Relaxed crystal structures

Ba2CrRuO6 (Fm-3m), relaxed in r2SCAN+U:
{"group": "Fm-3m", "cell": {"a": 7.96}, "sites": [["Ba", "8c", 0.25, 0.25, 0.25], ["Cr", "4a", 0, 0, 0], ["Ru", "4b", 0.5, 0.5, 0.5], ["O", "24e", 0.252, 0, 0]]}

Ba2CrOsO6 (P-3m1), relaxed in r2SCAN+U:
{"group": "P-3m1", "cell": {"a": 5.774, "c": 4.986}, "sites": [["Ba", "2d", "1/3", "2/3", 0.7593], ["Cr", "1a", 0, 0, 0], ["Os", "1b", 0, 0, 0.5], ["O", "6i", 0.1534, 0.8466, 0.2504]]}

CrWMo2O6 (R3), relaxed in r2SCAN+U:
{"group": "R3", "cell": {"a": 5.213, "c": 14.553}, "sites": [["Cr", "3a", 0, 0, 0.158], ["Mo", "3a", 0, 0, 0.3503], ["W", "3a", 0, 0, 0.6592], ["Mo", "3a", 0, 0, 0.8493], ["O", "9b", 0.2955, -0.0105, 0.25], ["O", "9b", 0.671, 0.9803, 0.7557]]}

BaCrO3 (P4/mbm), relaxed in r2SCAN+U:
{"group": "P4/mbm", "cell": {"a": 5.587, "c": 3.881}, "sites": [["Ba", "2b", 0, 0, 0.5], ["Cr", "2d", 0, 0.5, 0], ["O", "2c", 0, 0.5, 0.5], ["O", "4g", 0.2404, 0.7404, 0]]}
